Relaxed point defects in Mg2ZnO3 (P-3m1)

Each is one defect in a periodic cell, named by the atoms that it adds and removes. Nearby atoms may have rearranged, and its site needn't be the most stable one. Unless it was free, the lattice is the bulk crystal's, which may come from another functional.

Zn in place of one O atom (Mg32O47Zn17, charge +3, atomic moments summing to 0.6 μB), loosely relaxed in r2SCAN:
96
Lattice="8.9737 5.181 0 1.4956 7.7714 -7.3067 1.4956 7.7714 7.3067" pbc="T T T"
O 7.465 11.2 -6.087
O 2.96 8.63 -6.035
Mg 3 6.903 -4.873
Mg 4.469 9.496 -4.862
Mg 7.465 9.507 -4.861
Mg 5.973 12.082 -4.879
Mg 8.957 12.072 -4.903
Mg 10.451 14.668 -4.86
O 4.508 7.756 -3.673
O 8.976 10.349 -3.696
O 5.974 10.357 -3.664
O 7.439 12.93 -3.7
O 2.96 10.342 -3.609
O 10.461 12.972 -3.621
O 8.986 15.524 -3.622
Mg 8.857 13.747 -2.564
Mg 1.495 6.01 -2.526
Mg 4.506 6.033 -2.469
Mg 3.09 8.57 -2.538
Mg 6.008 8.624 -2.466
Mg 4.515 11.24 -2.513
Mg 7.459 11.206 -2.484
Mg 5.956 13.808 -2.483
Mg 10.464 16.522 -2.539
Mg 8.98 8.64 -2.445
O 1.5 4.34 -1.25
O 4.492 4.318 -1.289
O 2.985 6.921 -1.305
O 5.98 6.907 -1.274
O 8.982 6.913 -1.265
O 4.483 9.482 -1.305
O 7.487 9.496 -1.283
O 2.976 12.091 -1.306
O 5.962 12.076 -1.253
O 8.954 12.095 -1.326
O 4.488 14.687 -1.284
O 7.476 14.657 -1.324
O 8.984 17.257 -1.308
Zn 1.469 7.233 -0.095
Zn 3.482 10.644 -0.088
Zn 8.499 15.79 -0.097
Zn 1.47 2.574 0.001
Zn 4.437 2.683 -0.007
Zn 3.048 5.086 -0.006
Zn 5.995 5.187 -0.021
Zn 8.931 5.193 -0.011
Zn 7.468 7.732 -0.01
Zn 4.501 7.759 -0.021
Zn 8.94 10.228 0.007
Zn 6.12 10.362 -0.004
Zn 7.479 12.952 -0.025
Zn 4.551 13.069 -0.005
Zn 5.85 15.575 0.005
Zn 10.465 18.151 -0.023
Zn 10.5 14.695 0.111
O 4.458 6.043 1.219
O 2.964 8.67 1.207
O 5.98 8.654 1.237
O 7.532 11.245 1.232
O 3.005 13.804 1.238
O 6.024 13.85 1.231
O 9.036 13.851 1.188
O 10.488 16.364 1.205
O 2.965 3.437 1.269
O 1.502 5.979 1.316
O 7.461 6.035 1.261
O 8.956 8.609 1.273
O 4.57 11.272 1.322
O 7.426 16.441 1.313
Mg 1.488 4.301 2.446
Mg 2.993 6.892 2.446
Mg 5.957 6.901 2.402
Mg 4.506 9.515 2.443
Mg 7.479 9.507 2.434
Mg 3.017 12.096 2.444
Mg 6.023 12.111 2.447
Mg 8.989 12.082 2.449
Mg 7.479 14.693 2.448
Mg 10.487 14.688 2.591
O 2.985 5.174 3.643
O 1.502 7.779 3.642
O 4.477 7.778 3.612
O 5.999 10.366 3.638
O 8.971 10.386 3.633
O 4.501 12.963 3.639
O 7.505 12.967 3.619
O 8.984 15.544 3.641
O 3.008 10.37 3.66
Mg 1.499 6.07 4.84
Mg 5.952 8.65 4.781
Mg 4.496 11.229 4.841
Mg 7.479 11.246 4.837
Mg 3 8.637 4.863
Mg 8.972 13.815 4.867
O 8.972 12.085 6.031
O 4.511 9.489 6.057

Zn in place of one O atom (Mg32O47Zn17, charge +1, atomic moments summing to 0.8 μB), loosely relaxed in r2SCAN:
96
Lattice="8.9737 5.181 0 1.4956 7.7714 -7.3067 1.4956 7.7714 7.3067" pbc="T T T"
O 7.474 11.212 -6.067
O 2.974 8.639 -6.037
Mg 2.999 6.911 -4.864
Mg 7.499 9.493 -4.868
Mg 5.984 12.079 -4.858
Mg 8.972 12.073 -4.886
Mg 4.473 9.5 -4.844
Mg 10.462 14.673 -4.85
O 4.498 7.767 -3.661
O 5.983 10.36 -3.654
O 8.98 10.36 -3.671
O 4.484 12.94 -3.65
O 7.461 12.936 -3.679
O 2.968 10.35 -3.614
O 10.461 12.963 -3.631
O 8.97 15.535 -3.643
Mg 1.501 6.02 -2.496
Mg 4.519 6.035 -2.48
Mg 6.003 8.624 -2.463
Mg 8.986 8.625 -2.467
Mg 4.496 11.221 -2.455
Mg 7.464 11.206 -2.463
Mg 5.944 13.8 -2.468
Mg 8.88 13.773 -2.514
Mg 10.435 16.487 -2.471
Mg 3.047 8.582 -2.449
O 1.502 4.32 -1.259
O 4.49 4.331 -1.3
O 3.062 6.814 -1.319
O 5.999 6.905 -1.274
O 8.979 6.91 -1.268
O 4.523 9.493 -1.269
O 7.491 9.481 -1.284
O 2.992 12.081 -1.267
O 5.976 12.081 -1.257
O 8.956 12.05 -1.296
O 4.456 14.683 -1.283
O 7.364 14.667 -1.324
O 8.912 17.413 -1.344
Zn 10.257 14.65 -0.421
Zn 1.603 7.327 -0.053
Zn 8.485 15.89 -0.13
Zn 1.473 2.579 -0.005
Zn 4.441 2.712 -0.018
Zn 3.054 5.101 -0.016
Zn 6.003 5.189 -0.022
Zn 8.934 5.182 -0.009
Zn 7.473 7.744 -0.01
Zn 4.495 7.768 -0.002
Zn 8.943 10.279 -0.015
Zn 6.073 10.367 -0.012
Zn 3.28 10.476 0.043
Zn 4.52 13.005 -0.012
Zn 7.517 12.979 -0.013
Zn 5.85 15.544 -0.015
Zn 10.471 18.106 -0.006
O 4.485 6.026 1.243
O 6.009 8.638 1.248
O 7.52 11.229 1.242
O 3.009 13.829 1.249
O 6.004 13.846 1.241
O 9.016 13.796 1.235
O 2.982 3.446 1.271
O 1.518 5.977 1.303
O 7.473 6.038 1.269
O 3.067 8.644 1.292
O 8.974 8.62 1.268
O 4.564 11.262 1.281
O 10.564 16.412 1.261
O 7.421 16.451 1.327
Mg 5.97 6.903 2.417
Mg 7.485 9.506 2.431
Mg 3.018 12.103 2.446
Mg 6.013 12.107 2.424
Mg 8.998 12.092 2.432
Mg 7.503 14.686 2.427
Mg 10.497 14.679 2.423
Mg 1.497 4.304 2.455
Mg 3.01 6.905 2.457
Mg 4.516 9.504 2.45
O 1.508 7.773 3.641
O 4.488 7.769 3.636
O 5.988 10.376 3.621
O 8.977 10.373 3.638
O 4.499 12.955 3.626
O 7.496 12.962 3.622
O 8.993 15.543 3.632
O 3.013 10.368 3.656
Mg 2.987 8.643 4.842
Mg 5.948 8.659 4.785
Mg 4.492 11.232 4.834
Mg 7.48 11.273 4.821
Mg 8.992 13.824 4.84
Mg 1.488 6.054 4.851
O 8.975 12.099 6.033
O 4.491 9.499 6.052

Zn in place of one O atom (Mg32O47Zn17, charge -1, atomic moments summing to 0.7 μB), loosely relaxed in r2SCAN:
96
Lattice="8.9737 5.181 0 1.4956 7.7714 -7.3067 1.4956 7.7714 7.3067" pbc="T T T"
O 7.479 11.23 -6.056
O 2.98 8.642 -6.033
Mg 2.991 6.907 -4.866
Mg 4.487 9.497 -4.865
Mg 7.5 9.498 -4.869
Mg 5.991 12.081 -4.877
Mg 8.973 12.075 -4.88
Mg 10.461 14.675 -4.833
O 4.508 7.76 -3.673
O 5.99 10.36 -3.679
O 8.98 10.376 -3.651
O 7.454 12.935 -3.677
O 2.986 10.361 -3.637
O 10.467 12.96 -3.635
Mg 1.494 6.047 -2.453
Mg 4.523 6.019 -2.473
Mg 6.035 8.607 -2.466
Mg 8.994 8.628 -2.469
Mg 4.482 11.216 -2.45
Mg 7.449 11.19 -2.463
Mg 5.912 13.791 -2.467
Mg 8.842 13.768 -2.467
Mg 10.432 16.54 -2.457
Mg 3.098 8.568 -2.427
O 1.503 4.31 -1.264
O 4.478 4.328 -1.293
O 3.102 6.765 -1.316
O 6.008 6.89 -1.274
O 8.978 6.911 -1.266
O 4.666 9.476 -1.306
O 7.514 9.456 -1.285
O 8.883 11.977 -1.301
O 5.962 12.071 -1.274
O 3.037 12.21 -1.304
O 7.25 14.648 -1.317
O 4.435 14.712 -1.28
O 8.88 17.477 -1.339
Zn 10.415 14.701 -0.813
Zn 8.638 15.745 -0.097
Zn 1.477 2.582 -0.012
Zn 4.465 2.668 -0.03
Zn 3.045 5.138 -0.024
Zn 5.995 5.179 -0.023
Zn 8.929 5.166 -0.01
Zn 1.582 7.484 -0.009
Zn 7.464 7.747 -0.012
Zn 4.446 7.799 0.002
Zn 8.953 10.313 -0.025
Zn 3.27 10.434 0.017
Zn 6.076 10.362 -0.026
Zn 4.514 13.002 -0.022
Zn 7.564 13.012 -0.012
Zn 5.882 15.542 -0.023
Zn 10.459 18.022 -0.008
O 2.989 3.45 1.26
O 1.511 5.999 1.278
O 4.501 6.025 1.257
O 7.482 6.043 1.274
O 6.011 8.63 1.256
O 8.98 8.625 1.268
O 4.536 11.245 1.275
O 7.49 11.208 1.253
O 3.004 13.837 1.259
O 5.974 13.827 1.255
O 7.442 16.432 1.283
O 3.095 8.59 1.398
O 8.931 13.753 1.363
O 10.522 16.484 1.376
Mg 1.5 4.312 2.438
Mg 5.972 6.907 2.425
Mg 7.475 9.5 2.429
Mg 5.996 12.097 2.414
Mg 8.978 12.085 2.443
Mg 7.491 14.672 2.431
Mg 10.479 14.679 2.36
Mg 3.012 6.903 2.465
Mg 4.51 9.496 2.466
Mg 3.009 12.104 2.457
O 2.988 5.172 3.632
O 7.466 7.777 3.648
O 5.977 10.37 3.621
O 8.972 10.385 3.627
O 4.49 12.951 3.625
O 7.468 12.95 3.648
O 8.982 15.542 3.649
O 1.499 7.765 3.659
O 4.497 7.762 3.658
O 3.012 10.369 3.672
Mg 2.987 8.646 4.841
Mg 5.964 8.641 4.84
Mg 4.491 11.234 4.845
Mg 7.462 11.29 4.83
Mg 8.994 13.826 4.843
Mg 1.482 6.087 4.855
O 4.47 9.512 6.042
O 8.964 12.118 6.03

Zn in place of one O atom (Mg32O47Zn17, charge -3, atomic moments summing to 0.7 μB), loosely relaxed in r2SCAN:
96
Lattice="8.9737 5.181 0 1.4956 7.7714 -7.3067 1.4956 7.7714 7.3067" pbc="T T T"
O 2.991 8.641 -6.055
O 7.473 11.244 -6.054
Mg 2.981 6.897 -4.889
Mg 4.491 9.512 -4.889
Mg 5.986 12.091 -4.892
Mg 8.974 12.066 -4.894
Mg 7.482 9.524 -4.839
Mg 10.464 14.675 -4.842
O 1.499 7.729 -3.718
O 4.509 7.754 -3.699
O 3.036 10.385 -3.727
O 5.993 10.364 -3.697
O 7.454 12.937 -3.692
O 7.481 7.77 -3.64
O 8.977 10.392 -3.622
Mg 4.536 6.005 -2.464
Mg 3.107 8.572 -2.476
Mg 6.053 8.58 -2.466
Mg 9 8.634 -2.463
Mg 7.421 11.183 -2.468
Mg 5.921 13.786 -2.468
Mg 8.869 13.753 -2.466
Mg 10.474 16.53 -2.466
Mg 1.49 6.076 -2.424
Mg 4.452 11.203 -2.43
O 4.728 9.446 -1.362
O 3.068 12.322 -1.354
O 1.51 4.308 -1.26
O 4.484 4.313 -1.285
O 3.136 6.745 -1.347
O 6.027 6.87 -1.291
O 8.991 6.915 -1.268
O 7.518 9.432 -1.286
O 8.815 11.91 -1.314
O 5.946 12.065 -1.286
O 7.253 14.628 -1.315
O 4.452 14.743 -1.286
O 8.907 17.469 -1.343
Zn 10.501 14.684 -0.985
Zn 1.487 2.583 -0.018
Zn 3.034 5.186 -0.029
Zn 5.985 5.19 -0.027
Zn 7.432 7.751 -0.02
Zn 4.285 7.905 -0.02
Zn 8.94 10.314 -0.03
Zn 6.021 10.353 -0.038
Zn 10.423 12.749 0.047
Zn 4.508 12.989 -0.037
Zn 7.612 13.028 -0.016
Zn 5.931 15.536 -0.032
Zn 8.795 15.609 0.047
Zn 10.477 17.928 -0.016
Zn 3.159 10.48 0.078
O 3.002 3.46 1.231
O 5.997 8.639 1.246
O 3.001 13.827 1.244
O 1.495 6.001 1.29
O 4.497 6.032 1.255
O 7.483 6.048 1.259
O 8.981 8.63 1.253
O 4.526 11.249 1.296
O 7.466 11.197 1.256
O 5.956 13.818 1.255
O 7.445 16.426 1.284
O 3.118 8.583 1.51
O 8.841 13.737 1.485
O 10.487 16.548 1.501
Mg 10.471 14.679 2.338
Mg 1.51 4.31 2.421
Mg 5.962 6.919 2.412
Mg 7.465 9.492 2.421
Mg 5.994 12.094 2.414
Mg 3.015 6.898 2.469
Mg 4.524 9.5 2.494
Mg 3.01 12.119 2.494
Mg 8.955 12.066 2.464
Mg 7.453 14.673 2.462
O 2.999 5.186 3.612
O 7.445 7.792 3.591
O 5.982 10.373 3.632
O 8.971 10.385 3.613
O 4.498 12.944 3.629
O 1.496 7.77 3.67
O 4.516 7.757 3.687
O 3.024 10.381 3.702
O 7.447 12.93 3.674
Mg 1.486 6.127 4.842
Mg 3.006 8.656 4.844
Mg 7.47 11.281 4.844
Mg 9.001 13.828 4.846
Mg 6.009 8.611 4.883
Mg 4.501 11.233 4.864
O 4.488 9.513 6.045
O 8.963 12.14 6.02
Zn 6.004 10.401 7.275
Zn 10.426 12.923 7.284

One Zn vacancy (Mg80O120Zn39, charge -2), relaxed in r2SCAN:
239
Lattice="-5.9825 10.3619 -7.3067 -5.9825 10.3619 7.3067 7.4781 12.9524 0" pbc="T T T"
O -4.398 11.276 -5.974
O -5.983 13.816 -6.039
O -2.976 13.832 -6.041
O -4.49 16.408 -6.041
O -1.496 16.407 -6.045
O -2.995 18.998 -6.042
O -0.006 18.976 -6.042
O 1.496 21.486 -5.974
O -1.498 21.586 -6.039
O -0.089 24.229 -5.976
Mg -4.528 9.522 -4.923
Mg -5.984 12.042 -4.925
Mg -2.978 12.096 -4.856
Mg -7.48 14.661 -4.873
Mg -4.486 14.663 -4.874
Mg -1.495 14.68 -4.869
Mg -5.982 17.263 -4.867
Mg -2.991 17.27 -4.87
Mg 0 17.27 -4.868
Mg 1.497 19.845 -4.856
Mg -4.481 19.862 -4.867
Mg -1.48 19.867 -4.874
Mg -2.978 22.46 -4.873
Mg 0.04 22.474 -4.926
Mg -1.509 25.049 -4.857
O -2.991 5.18 -3.654
O -1.495 7.772 -3.654
O -5.983 10.362 -3.652
O -5.981 15.542 -3.654
O -2.989 15.546 -3.651
O -0.001 15.544 -3.655
O 2.992 15.541 -3.654
O -4.485 18.133 -3.652
O -1.498 18.13 -3.651
O -2.992 20.723 -3.654
O -4.479 7.764 -3.636
O -2.98 10.359 -3.636
O 0.003 10.363 -3.65
O -7.482 12.962 -3.638
O -4.483 12.964 -3.637
O -1.489 12.957 -3.646
O 1.496 18.126 -3.648
O -0.009 20.715 -3.637
O -1.508 23.311 -3.638
Mg -2.998 8.638 -2.454
Mg -4.486 11.226 -2.462
Mg -5.983 13.808 -2.456
Mg -1.49 21.591 -2.456
Mg 1.495 21.585 -2.461
Mg -0.003 24.179 -2.462
Mg -1.5 6.047 -2.443
Mg -0.004 8.634 -2.445
Mg -1.498 11.221 -2.442
Mg 1.494 11.224 -2.441
Mg -2.994 13.816 -2.444
Mg 0.005 13.816 -2.443
Mg 3.005 13.805 -2.437
Mg -7.475 16.4 -2.444
Mg -4.487 16.403 -2.448
Mg -1.494 16.406 -2.445
Mg 1.502 16.403 -2.443
Mg 4.503 16.398 -2.437
Mg -5.979 18.997 -2.442
Mg -2.989 18.999 -2.447
Mg -0.001 18.999 -2.445
Mg 2.997 18.996 -2.441
Mg -4.488 21.586 -2.444
Mg -2.992 24.175 -2.443
Mg -1.494 26.773 -2.441
O -1.503 4.339 -1.266
O -2.993 6.912 -1.258
O 0 6.913 -1.263
O -4.49 9.501 -1.262
O -1.495 9.498 -1.258
O 1.489 9.495 -1.264
O -5.982 12.084 -1.263
O -2.991 12.091 -1.258
O -0.006 12.09 -1.264
O 2.969 12.084 -1.267
O -7.473 14.676 -1.258
O -4.485 14.68 -1.259
O -1.495 14.68 -1.264
O 1.494 14.682 -1.266
O 4.484 14.678 -1.271
O -8.955 17.253 -1.265
O -5.974 17.267 -1.263
O -2.99 17.269 -1.263
O -0.001 17.27 -1.264
O 2.987 17.267 -1.267
O -7.453 19.855 -1.264
O -4.48 19.859 -1.262
O -1.497 19.859 -1.259
O 1.494 19.859 -1.26
O -2.993 22.449 -1.261
O -5.98 22.453 -1.265
O 0.002 22.451 -1.263
O -4.486 25.04 -1.264
O -1.497 25.041 -1.26
O -2.992 27.63 -1.265
Zn -1.424 2.464 -0.004
Zn 1.422 2.463 -0.001
Zn -0.001 5.145 -0.008
Zn 2.977 5.155 -0.001
Zn -4.485 7.769 0
Zn -1.495 7.761 -0.002
Zn 1.501 7.765 -0.001
Zn 4.502 7.796 0
Zn -5.982 10.361 0
Zn -2.993 10.359 0
Zn 0.009 10.361 -0.001
Zn 3.021 10.378 -0.009
Zn 6.057 10.489 0
Zn -4.49 12.948 -0.001
Zn -1.491 12.949 0.001
Zn 1.53 12.949 -0.002
Zn -7.479 12.954 0
Zn 4.636 12.953 -0.001
Zn -5.991 15.545 -0.002
Zn -2.992 15.541 -0.001
Zn 0.01 15.54 -0.001
Zn 3.022 15.522 0.007
Zn -8.989 15.575 0.001
Zn -4.496 18.135 0
Zn -1.495 18.134 0
Zn 1.504 18.13 0.001
Zn 4.502 18.1 -0.002
Zn -7.508 18.153 -0.007
Zn -10.541 18.259 0.003
Zn -9.122 20.723 0.001
Zn -6.015 20.726 0.001
Zn -2.995 20.726 -0.002
Zn 0.004 20.727 0
Zn -7.507 23.297 0.009
Zn -4.495 23.314 0
Zn -1.493 23.316 0
Zn -5.987 25.91 0
Zn -2.992 25.914 0.002
Zn -4.485 28.53 0.008
O -1.494 6.045 1.265
O -2.989 8.635 1.259
O 0 8.635 1.263
O -4.488 11.224 1.262
O -1.493 11.226 1.26
O 1.494 11.222 1.265
O -5.98 13.817 1.259
O -2.989 13.816 1.259
O -0.006 13.816 1.261
O 2.967 13.82 1.264
O -7.473 16.408 1.266
O -4.485 16.405 1.263
O -1.496 16.406 1.262
O 1.488 16.408 1.262
O 4.469 16.422 1.265
O -8.97 18.997 1.27
O -5.98 18.993 1.266
O -2.991 18.995 1.263
O -0.001 18.995 1.258
O 2.987 18.999 1.258
O -7.455 21.591 1.266
O -4.48 21.585 1.263
O -1.495 21.585 1.258
O 1.496 21.591 1.262
O -5.975 24.18 1.263
O -2.991 24.177 1.257
O 0.004 24.174 1.261
O -4.486 26.763 1.263
O -1.493 26.763 1.258
O -2.983 29.337 1.266
Mg -2.992 6.903 2.44
Mg -1.494 9.5 2.442
Mg 0.002 12.089 2.444
Mg -7.483 14.679 2.44
Mg -4.485 14.677 2.444
Mg -1.497 14.676 2.447
Mg 1.493 14.679 2.442
Mg -8.989 17.277 2.436
Mg -5.988 17.273 2.443
Mg -2.992 17.269 2.444
Mg 0.001 17.273 2.447
Mg 2.989 17.275 2.443
Mg -7.491 19.87 2.437
Mg -4.491 19.859 2.442
Mg -1.492 19.859 2.444
Mg -5.981 22.451 2.44
Mg -2.988 22.454 2.441
Mg -4.482 25.041 2.444
Mg -2.987 27.628 2.442
Mg -4.484 9.497 2.461
Mg -5.981 12.09 2.461
Mg -2.996 12.084 2.456
Mg 1.497 19.868 2.455
Mg 0 22.45 2.461
Mg -1.488 25.037 2.453
O -4.482 7.761 3.637
O -1.488 7.768 3.648
O -2.978 10.365 3.638
O -4.477 12.96 3.637
O -5.982 15.549 3.647
O -2.988 15.545 3.65
O -2.997 20.719 3.646
O -0.003 20.712 3.637
O -4.489 23.312 3.649
O -1.506 23.316 3.636
O -0.007 25.911 3.636
O -2.991 5.181 3.653
O -5.981 10.361 3.652
O 0.004 10.362 3.651
O -1.494 12.952 3.653
O 1.492 12.952 3.655
O -0.001 15.542 3.651
O 2.984 15.545 3.658
O -4.485 18.132 3.654
O -1.497 18.129 3.65
O 1.495 18.133 3.653
Mg -2.977 8.626 4.856
Mg -4.526 11.201 4.925
Mg -1.508 11.215 4.873
Mg -5.983 13.83 4.855
Mg -3.006 13.809 4.873
Mg -0.005 13.813 4.866
Mg -4.486 16.406 4.867
Mg -1.495 16.406 4.869
Mg 1.496 16.412 4.866
Mg -2.991 18.995 4.868
Mg 0 19.013 4.873
Mg 2.994 19.014 4.872
Mg -1.508 21.579 4.855
Mg 1.497 21.634 4.924
Mg 0.042 24.153 4.923
O -4.397 9.446 5.975
O -2.988 12.09 6.038
O -5.982 12.19 5.974
O -4.48 14.699 6.041
O -1.491 14.677 6.041
O -2.99 17.268 6.044
O 0.004 17.267 6.04
O -1.51 19.844 6.041
O 1.497 19.859 6.038
O -0.088 22.399 5.974

One Mg vacancy (Mg79O120Zn40, charge -2), relaxed in r2SCAN:
239
Lattice="-5.9825 10.3619 -7.3067 -5.9825 10.3619 7.3067 7.4781 12.9524 0" pbc="T T T"
Zn -5.98 10.428 -7.213
Zn -4.546 12.917 -7.217
O -4.375 11.162 -6.149
O -2.983 13.818 -6.048
O -4.469 16.427 -6.041
O -1.49 16.406 -6.048
O -2.99 18.995 -6.043
O 0.002 18.993 -6.048
O -1.507 21.56 -6.042
O 1.496 21.579 -6.048
Mg -4.532 9.561 -4.862
Mg -3.068 12.095 -4.862
Mg -7.446 14.608 -4.862
Mg -4.519 14.607 -4.861
Mg -1.505 14.673 -4.86
Mg -5.982 17.256 -4.871
Mg -2.992 17.26 -4.864
Mg 0.002 17.269 -4.865
Mg -4.484 19.858 -4.864
Mg -1.489 19.865 -4.863
Mg 1.496 19.87 -4.858
Mg -2.979 22.455 -4.87
Mg 0.046 22.513 -4.86
Mg -1.418 25.048 -4.861
O -2.992 10.362 -3.66
O -5.982 15.541 -3.66
O 0.004 15.543 -3.654
O -4.487 18.135 -3.652
O -1.495 18.133 -3.655
O 1.496 18.129 -3.654
O -2.994 20.722 -3.652
O 3.001 20.701 -3.65
O -1.495 23.314 -3.661
O -4.382 13.011 -3.581
O -1.468 12.956 -3.648
O -2.974 15.563 -3.649
O -0.01 20.699 -3.649
O 1.496 23.194 -3.581
O -0.105 25.965 -3.581
Mg -3.003 8.64 -2.451
Mg -1.507 11.231 -2.452
Mg -4.535 11.252 -2.53
Mg -5.983 13.76 -2.531
Mg -7.479 16.392 -2.453
Mg -4.486 16.393 -2.453
Mg -1.484 21.594 -2.453
Mg -2.98 24.184 -2.452
Mg 0.048 24.206 -2.531
Mg -1.5 6.04 -2.449
Mg -0.005 8.636 -2.448
Mg 1.494 11.224 -2.446
Mg -2.976 13.824 -2.433
Mg 0.004 13.814 -2.445
Mg 2.995 13.819 -2.45
Mg -1.495 16.41 -2.447
Mg 1.498 16.405 -2.446
Mg 4.497 16.401 -2.438
Mg -5.982 18.992 -2.449
Mg -2.992 18.997 -2.447
Mg -0.002 18.994 -2.447
Mg 2.996 18.992 -2.445
Mg -4.483 21.588 -2.449
Mg 1.496 21.569 -2.434
Mg -1.511 26.778 -2.434
O -1.51 4.323 -1.288
O -2.99 6.908 -1.265
O 0.002 6.91 -1.269
O -1.491 9.496 -1.267
O 1.497 9.496 -1.264
O -5.982 12.088 -1.266
O 0.006 12.087 -1.261
O 2.989 12.086 -1.269
O -1.484 14.686 -1.257
O 1.493 14.68 -1.269
O 4.472 14.687 -1.289
O -8.972 17.27 -1.267
O -5.982 17.274 -1.267
O -2.99 17.274 -1.261
O -0.001 17.27 -1.264
O 2.986 17.267 -1.266
O 1.493 19.847 -1.258
O -7.474 19.86 -1.269
O -4.488 19.861 -1.263
O -1.5 19.857 -1.261
O -5.976 22.449 -1.268
O -2.994 22.448 -1.268
O -4.491 25.041 -1.264
O -3.003 27.637 -1.26
O -4.476 9.489 -1.243
O -2.975 12.083 -1.242
O -7.48 14.693 -1.244
O -4.484 14.694 -1.242
O -0.012 22.44 -1.243
O -1.511 25.036 -1.244
Zn -2.969 5.16 -0.001
Zn -0.002 5.193 -0.02
Zn 2.968 5.163 0.002
Zn -4.481 7.769 0.001
Zn -1.502 7.768 0
Zn 1.499 7.764 0.002
Zn 4.487 7.772 0
Zn -5.981 10.361 -0.024
Zn -3 10.364 -0.011
Zn -0.004 10.359 -0.003
Zn 2.997 10.359 0.003
Zn 5.985 10.39 0.001
Zn -4.488 12.948 -0.023
Zn -1.498 12.948 0.001
Zn 4.475 12.943 -0.019
Zn -7.477 12.952 -0.024
Zn 1.497 12.958 0.003
Zn -8.973 15.549 0
Zn -5.984 15.529 -0.015
Zn -2.995 15.54 0.001
Zn 0.009 15.544 0.002
Zn 3.018 15.524 0.001
Zn -7.482 18.126 0
Zn -4.49 18.128 -0.004
Zn -1.495 18.135 -0.001
Zn 1.505 18.127 0.001
Zn -10.469 18.162 0.001
Zn -8.96 20.713 -0.022
Zn -5.983 20.728 0.002
Zn -2.989 20.729 -0.003
Zn 0 20.727 0.001
Zn -7.5 23.298 0.002
Zn -4.488 23.317 -0.004
Zn -1.485 23.322 -0.017
Zn -5.99 25.901 -0.001
Zn -2.991 25.905 0
Zn -4.489 28.505 0
Zn -1.434 2.55 0.093
O 0.001 3.578 1.159
O 5.873 13.75 1.16
O -1.513 6.067 1.265
O -2.991 8.639 1.266
O 0.001 8.639 1.261
O -4.49 11.228 1.262
O -1.491 11.223 1.266
O 1.492 11.222 1.261
O -5.982 13.81 1.261
O -2.99 13.818 1.266
O -0.007 13.817 1.263
O 2.96 13.817 1.266
O -7.474 16.403 1.265
O -4.486 16.41 1.265
O -1.496 16.41 1.262
O 1.491 16.409 1.26
O 4.48 16.407 1.259
O -8.96 18.969 1.265
O -5.977 18.994 1.261
O -2.992 18.997 1.264
O -0.004 18.996 1.261
O 2.986 18.995 1.258
O -7.447 21.589 1.266
O -4.479 21.588 1.263
O -1.499 21.584 1.265
O 1.494 21.584 1.265
O -5.978 24.18 1.26
O -2.994 24.175 1.263
O 0.003 24.178 1.26
O -4.487 26.767 1.259
O -1.498 26.768 1.263
O -2.994 29.355 1.258
Mg -2.99 6.899 2.443
Mg -4.488 9.501 2.442
Mg -1.496 9.496 2.441
Mg -5.983 12.088 2.444
Mg -2.994 12.088 2.442
Mg 0.003 12.089 2.443
Mg -7.477 14.676 2.441
Mg -4.49 14.675 2.442
Mg -1.497 14.679 2.444
Mg 1.504 14.682 2.446
Mg -8.981 17.274 2.443
Mg -5.986 17.268 2.44
Mg -2.993 17.269 2.442
Mg 0.002 17.27 2.444
Mg 3.001 17.264 2.448
Mg -7.49 19.866 2.435
Mg -4.491 19.861 2.441
Mg -1.495 19.861 2.442
Mg 1.496 19.86 2.443
Mg -5.991 22.454 2.443
Mg -2.989 22.453 2.439
Mg 0.002 22.454 2.441
Mg -4.487 25.043 2.441
Mg -1.492 25.041 2.44
Mg -2.991 27.632 2.442
O -5.983 10.362 3.646
O -2.988 10.361 3.648
O -7.477 12.95 3.646
O -4.486 12.952 3.647
O -1.491 12.955 3.646
O -5.981 15.544 3.648
O -2.987 15.545 3.646
O -1.498 18.134 3.65
O -0.002 20.719 3.646
O 2.988 20.724 3.645
O -1.497 23.312 3.646
O -2.993 25.905 3.646
O -1.497 28.491 3.646
O -1.493 7.773 3.653
O 0.001 10.361 3.652
O 1.494 12.95 3.653
O -0.006 15.543 3.651
O 2.964 15.546 3.657
O -7.476 18.133 3.653
O -4.487 18.134 3.651
O 1.49 18.135 3.651
O 4.471 18.152 3.655
O -5.979 20.722 3.654
O -2.992 20.722 3.651
O -4.481 23.313 3.651
Mg -2.995 8.632 4.857
Mg -4.486 11.225 4.878
Mg -1.496 11.23 4.858
Mg -5.982 13.815 4.878
Mg -2.997 13.811 4.871
Mg 0 13.814 4.864
Mg -4.484 16.401 4.859
Mg -1.498 16.404 4.864
Mg 1.491 16.406 4.862
Mg -2.993 18.996 4.862
Mg 0.001 18.999 4.863
Mg 2.99 19.003 4.862
Mg -1.49 21.587 4.859
Mg 1.497 21.596 4.869
Mg 0.001 24.177 4.878
O -4.487 9.481 6.018
O -5.982 12.087 6.033
O -2.974 12.098 6.019
O -4.47 14.686 6.019
O -1.49 14.681 6.042
O -2.989 17.274 6.037
O -0.003 17.27 6.039
O -1.499 19.855 6.036
O 1.493 19.857 6.041
O 0.001 22.432 6.019
